Relaxed structures: Fm-3m NbN(100) on Pnma SrCaSn(100)

10 cells of NbN(100) on 2 of SrCaSn(100), with [021] along [001]; the film is strained by +4.4% and −2.5% in the plane and +0.0% along its normal. The learned potential PET-MAD placed the film on the substrate, for up to three pairs of terminations. DFT then relaxed up to 6 Å on each side of the interface, with the rest of the substrate held and the rest of the film rigid, and the same atoms of each slab alone.

The interface (24 Ca, 60 N, 60 Nb, 24 Sn and 24 Sr atoms), relaxed in r2SCAN+rVV10:
192
Lattice="0 9.6068 0 -10.2823 0 0 0 0 51.2" pbc="T T F"
Sr -8.998 7.885 6.876
Sr -3.857 7.885 6.876
Ca -9.001 3.959 7.51
Ca -3.86 3.959 7.51
Sn -6.426 5.95 8.13
Sn -1.285 5.95 8.13
Sn -8.998 1.097 8.722
Sn -3.856 1.097 8.722
Ca -6.425 9.056 9.367
Ca -1.284 9.056 9.367
Sr -6.425 3.086 10.336
Sr -1.284 3.086 10.336
Sr -8.994 6.578 10.766
Sr -3.853 6.578 10.766
Ca -8.998 0.694 11.876
Ca -3.857 0.694 11.876
Sn -6.426 8.554 12.577
Sn -1.285 8.554 12.577
Sn -8.997 3.751 12.81
Sn -3.856 3.751 12.81
Ca -6.426 5.484 13.543
Ca -1.285 5.484 13.543
Sr -6.426 1.752 14.616
Sr -1.285 1.752 14.616
Sr -8.997 7.855 14.98
Sr -3.856 7.855 14.98
Ca -8.997 4.123 16.053
Ca -3.856 4.123 16.053
Sn -6.426 5.856 16.785
Sn -1.285 5.856 16.785
Sn -8.997 1.053 17.019
Sn -3.856 1.053 17.019
Ca -6.426 8.927 17.752
Ca -1.285 8.927 17.752
Sr -6.426 3.052 18.825
Sr -1.285 3.052 18.825
Sr -8.997 6.555 19.188
Sr -3.856 6.555 19.188
Ca -8.997 0.68 20.261
Ca -3.856 0.68 20.261
Sn -6.426 8.554 20.994
Sn -1.285 8.554 20.994
Sn -8.997 3.751 21.227
Sn -3.856 3.751 21.227
Ca -6.426 5.484 21.96
Ca -1.285 5.484 21.96
Sr -6.426 1.752 23.033
Sr -1.285 1.752 23.033
Sr -8.997 7.855 23.397
Sr -3.856 7.855 23.397
Ca -8.997 4.123 24.47
Ca -3.856 4.123 24.47
Sn -6.426 5.856 25.203
Sn -1.285 5.856 25.203
Sn -8.997 1.053 25.436
Sn -3.856 1.053 25.436
Ca -6.388 8.89 26.216
Ca -1.319 8.884 26.186
Sr -6.458 3.058 27.179
Sr -1.264 3.064 27.16
Sr -9.039 6.506 27.554
Sr -3.921 6.432 28.013
Ca -8.997 0.498 28.642
Ca -3.819 0.563 28.686
Sn -1.251 8.421 29.368
Sn -6.383 8.569 29.36
Sn -9.014 3.674 29.607
Sn -3.819 3.789 30.243
Ca -1.012 5.546 30.699
Sr -1.252 1.807 30.849
Sr -6.444 1.983 30.846
Ca -7.239 5.998 30.772
N -5.771 0.586 33.089
N -10.136 2.322 33.106
N -0.679 5.33 33.118
N -7.78 6.224 33.107
N -8.743 9.115 33.118
N -2.544 1.43 33.185
N -6.79 3.296 33.175
Nb -8.928 4.133 33.223
N -4.764 7.213 33.178
N -1.711 8.163 33.24
Nb -6.629 8.302 33.288
Nb -8.102 1.533 33.425
Nb -4.563 2.317 33.381
Nb -1.887 3.498 33.404
N -3.802 4.363 33.416
Nb -5.745 5.162 33.42
Nb -2.79 6.341 33.435
Nb -9.877 7.306 33.351
Nb -3.739 9.189 33.387
Nb -0.506 0.279 33.455
Nb -5.75 0.36 35.342
Nb -9.834 2.406 35.334
Nb -7.746 6.089 35.279
Nb -2.742 1.553 35.407
Nb -6.909 3.471 35.381
N -9.007 4.377 35.402
Nb -0.72 5.438 35.352
N -9.725 7.157 35.427
Nb -4.89 7.314 35.431
N -6.969 8.127 35.427
Nb -8.913 9.162 35.394
N -0.723 0.508 35.501
N -7.747 1.425 35.485
N -4.899 2.406 35.484
N -1.497 3.377 35.49
N -5.645 5.264 35.51
N -2.872 6.262 35.489
Nb -1.577 8.017 35.469
N -3.599 9.11 35.457
Nb -3.61 4.171 35.568
N -5.939 0.473 37.592
N -2.536 1.44 37.631
N -10.006 2.423 37.583
N -6.678 3.329 37.607
N -0.466 5.282 37.587
N -7.996 6.257 37.565
N -4.628 7.179 37.633
N -1.802 8.204 37.648
N -8.714 9.103 37.607
Nb -0.503 0.381 37.689
Nb -7.946 1.545 37.696
Nb -4.67 2.258 37.678
Nb -1.724 3.514 37.672
Nb -8.764 4.224 37.669
N -3.866 4.346 37.698
Nb -5.935 5.402 37.681
Nb -2.566 6.13 37.661
Nb -9.968 7.312 37.663
Nb -6.733 8.025 37.679
Nb -3.835 9.284 37.66
Nb -5.792 0.483 39.82
N -0.651 0.483 39.82
N -7.849 1.444 39.82
Nb -2.708 1.444 39.82
Nb -9.905 2.405 39.82
N -4.764 2.405 39.82
Nb -6.821 3.365 39.82
N -1.679 3.365 39.82
N -8.877 4.326 39.82
Nb -3.736 4.326 39.82
N -5.792 5.287 39.82
Nb -0.651 5.287 39.82
Nb -7.849 6.247 39.82
N -2.708 6.247 39.82
N -9.905 7.208 39.82
Nb -4.764 7.208 39.82
N -6.821 8.169 39.82
Nb -1.679 8.169 39.82
Nb -8.877 9.129 39.82
N -3.736 9.129 39.82
N -5.785 0.478 41.98
N -2.7 1.438 41.98
N -9.898 2.399 41.98
N -6.813 3.36 41.98
N -3.729 4.32 41.98
N -0.644 5.281 41.98
N -7.841 6.242 41.98
N -4.757 7.202 41.98
N -1.672 8.163 41.98
N -8.87 9.124 41.98
Nb -0.642 0.477 42.158
Nb -7.84 1.438 42.158
Nb -4.755 2.398 42.158
Nb -1.67 3.359 42.158
Nb -8.868 4.32 42.158
Nb -5.783 5.28 42.158
Nb -2.699 6.241 42.158
Nb -9.896 7.202 42.158
Nb -6.811 8.163 42.158
Nb -3.727 9.123 42.158
Nb -5.788 0.481 44.078
Nb -2.703 1.442 44.078
Nb -9.901 2.403 44.078
Nb -6.816 3.363 44.078
Nb -3.732 4.324 44.078
Nb -0.647 5.285 44.078
Nb -7.845 6.245 44.078
Nb -4.76 7.206 44.078
Nb -1.675 8.167 44.078
Nb -8.873 9.127 44.078
N -0.645 0.482 44.347
N -7.842 1.443 44.347
N -4.758 2.403 44.347
N -1.673 3.364 44.347
N -8.87 4.325 44.347
N -5.786 5.285 44.347
N -2.701 6.246 44.347
N -9.899 7.207 44.347
N -6.814 8.167 44.347
N -3.729 9.128 44.347

The strained slab of Fm-3m NbN(100) alone (60 N and 60 Nb atoms), relaxed in r2SCAN+rVV10:
120
Lattice="0 9.6068 0 -10.2823 0 0 0 0 25.6" pbc="T T F"
N -5.764 0.499 7.15
N -2.592 1.449 7.149
N -9.875 2.421 7.148
N -0.536 5.292 7.149
N -7.821 6.264 7.149
N -1.65 8.184 7.15
N -6.705 3.371 7.151
N -3.706 4.341 7.152
N -4.648 7.213 7.152
N -8.763 9.136 7.151
Nb -0.52 0.459 7.435
Nb -7.839 1.493 7.435
Nb -4.629 2.377 7.435
Nb -1.666 3.412 7.434
Nb -8.745 4.301 7.434
Nb -5.784 5.336 7.435
Nb -2.573 6.221 7.436
Nb -9.895 7.256 7.435
Nb -6.687 8.143 7.434
Nb -3.725 9.178 7.434
Nb -5.63 0.384 9.43
Nb -2.723 1.571 9.429
Nb -9.744 2.306 9.429
Nb -6.837 3.493 9.43
Nb -3.574 4.227 9.431
Nb -0.667 5.414 9.429
Nb -7.687 6.149 9.429
Nb -4.78 7.336 9.431
Nb -1.518 8.07 9.43
Nb -8.893 9.257 9.43
N -0.733 0.521 9.491
N -7.62 1.436 9.49
N -4.846 2.442 9.491
N -1.45 3.357 9.489
N -8.959 4.363 9.49
N -5.563 5.279 9.49
N -2.79 6.285 9.491
N -9.676 7.2 9.49
N -6.903 8.206 9.49
N -3.506 9.121 9.489
N -5.859 0.509 11.633
N -2.493 1.45 11.633
N -9.97 2.432 11.633
N -6.607 3.37 11.633
N -3.802 4.352 11.634
N -0.437 5.293 11.632
N -7.915 6.274 11.633
N -4.55 7.213 11.634
N -1.744 8.196 11.633
N -8.663 9.135 11.633
Nb -0.48 0.377 11.704
Nb -7.871 1.582 11.702
Nb -4.594 2.296 11.705
Nb -1.7 3.505 11.702
Nb -8.706 4.22 11.704
Nb -5.814 5.425 11.702
Nb -2.537 6.14 11.705
Nb -9.926 7.347 11.702
Nb -6.65 8.061 11.704
Nb -3.757 9.269 11.702
Nb -5.722 0.503 13.842
N -0.581 0.503 13.842
N -7.779 1.464 13.842
Nb -2.638 1.464 13.842
Nb -9.835 2.424 13.842
N -4.694 2.424 13.842
Nb -6.751 3.385 13.842
N -1.609 3.385 13.842
N -8.807 4.346 13.842
Nb -3.666 4.346 13.842
N -5.722 5.306 13.842
Nb -0.581 5.306 13.842
Nb -7.779 6.267 13.842
N -2.638 6.267 13.842
N -9.835 7.228 13.842
Nb -4.694 7.228 13.842
N -6.751 8.188 13.842
Nb -1.609 8.188 13.842
Nb -8.807 9.149 13.842
N -3.666 9.149 13.842
N -5.715 0.498 16.003
N -2.63 1.458 16.003
N -9.828 2.419 16.003
N -6.743 3.38 16.003
N -3.659 4.34 16.003
N -0.574 5.301 16.003
N -7.771 6.262 16.003
N -4.687 7.222 16.003
N -1.602 8.183 16.003
N -8.8 9.144 16.003
Nb -0.572 0.497 16.181
Nb -7.77 1.458 16.181
Nb -4.685 2.418 16.181
Nb -1.6 3.379 16.181
Nb -8.798 4.34 16.181
Nb -5.713 5.3 16.181
Nb -2.629 6.261 16.181
Nb -9.826 7.222 16.181
Nb -6.741 8.182 16.181
Nb -3.657 9.143 16.181
Nb -5.718 0.501 18.101
Nb -2.633 1.462 18.101
Nb -9.831 2.422 18.101
Nb -6.746 3.383 18.101
Nb -3.662 4.344 18.101
Nb -0.577 5.304 18.101
Nb -7.775 6.265 18.101
Nb -4.69 7.226 18.101
Nb -1.605 8.187 18.101
Nb -8.803 9.147 18.101
N -0.575 0.502 18.37
N -7.772 1.462 18.37
N -4.688 2.423 18.37
N -1.603 3.384 18.37
N -8.8 4.345 18.37
N -5.716 5.305 18.37
N -2.631 6.266 18.37
N -9.829 7.226 18.37
N -6.744 8.187 18.37
N -3.659 9.148 18.37
